Relaxed crystal structures

GaSb2 (R-3m), relaxed in r2SCAN+rVV10:
{"group": "R-3m", "cell": {"a": 4.341, "c": 33.814}, "sites": [["Sb", "6c", 0, 0, 0.3546], ["Ga", "6c", 0, 0, 0.4356], ["Sb", "6c", 0, 0, 0.1264]]}

GaSb (R-3m), relaxed in r2SCAN+rVV10:
{"group": "R-3m", "cell": {"a": 4.302, "c": 21.315}, "sites": [["Sb", "6c", 0, 0, 0.2979], ["Ga", "6c", 0, 0, 0.1682]]}

InSb (R-3m), relaxed in r2SCAN+rVV10:
{"group": "R-3m", "cell": {"a": 4.611, "c": 22.832}, "sites": [["In", "6c", 0, 0, 0.0614], ["Sb", "6c", 0, 0, 0.4383]]}

InSb (P-3m1), relaxed in r2SCAN+rVV10:
{"group": "P-3m1", "cell": {"a": 4.578, "c": 7.307}, "sites": [["Sb", "2d", "1/3", "2/3", 0.2884], ["In", "2d", "1/3", "2/3", 0.8577]]}

InSb (Pmma), relaxed in r2SCAN+rVV10:
{"group": "Pmma", "cell": {"a": 4.726, "b": 4.618, "c": 6.539}, "sites": [["In", "2e", 0.25, 0, 0.1153], ["Sb", "2f", 0.25, 0.5, 0.3723]]}

InSb (Pmma), relaxed in r2SCAN+rVV10:
{"group": "Pmma", "cell": {"a": 4.682, "b": 4.641, "c": 13.065}, "sites": [["In", "2e", 0.25, 0, 0.0619], ["Sb", "2f", 0.25, 0.5, 0.1901], ["In", "2f", 0.25, 0.5, 0.689], ["Sb", "2e", 0.25, 0, 0.5613]]}

InSb (Pnnm), relaxed in r2SCAN+rVV10:
{"group": "Pnnm", "cell": {"a": 9.273, "b": 6.576, "c": 4.596}, "sites": [["In", "4g", 0.1134, 0.1395, 0], ["Sb", "4g", 0.6321, 0.107, 0]]}

InSb (C2/m), relaxed in r2SCAN+rVV10:
{"group": "C2/m", "cell": {"a": 15.411, "b": 4.64, "c": 8.058, "beta": 100.58}, "sites": [["In", "4i", 0.0915, 0, 0.0385], ["In", "4i", 0.1559, 0, 0.7353], ["Sb", "4i", 0.3437, 0, 0.7728], ["Sb", "4i", 0.4054, 0, 0.462]]}

InSb (Pnnm), relaxed in r2SCAN+rVV10:
{"group": "Pnnm", "cell": {"a": 7.871, "b": 7.371, "c": 4.633}, "sites": [["In", "4g", 0.2708, 0.6065, 0], ["Sb", "4g", 0.3886, 0.2431, 0]]}

InSb3 (R-3m), relaxed in r2SCAN+rVV10:
{"group": "R-3m", "cell": {"a": 8.62, "c": 10.916}, "sites": [["In", "6c", 0, 0, 0.2634], ["Sb", "18h", 0.5056, 0.4944, 0.2615]]}

InGaSb2 (C2/m), relaxed in r2SCAN+rVV10:
{"group": "C2/m", "cell": {"a": 14.915, "b": 4.485, "c": 7.8, "beta": 100.45}, "sites": [["In", "4i", 0.0943, 0, 0.0243], ["Ga", "4i", 0.1532, 0, 0.7266], ["Sb", "4i", 0.3342, 0, 0.7744], ["Sb", "4i", 0.4022, 0, 0.4561]]}
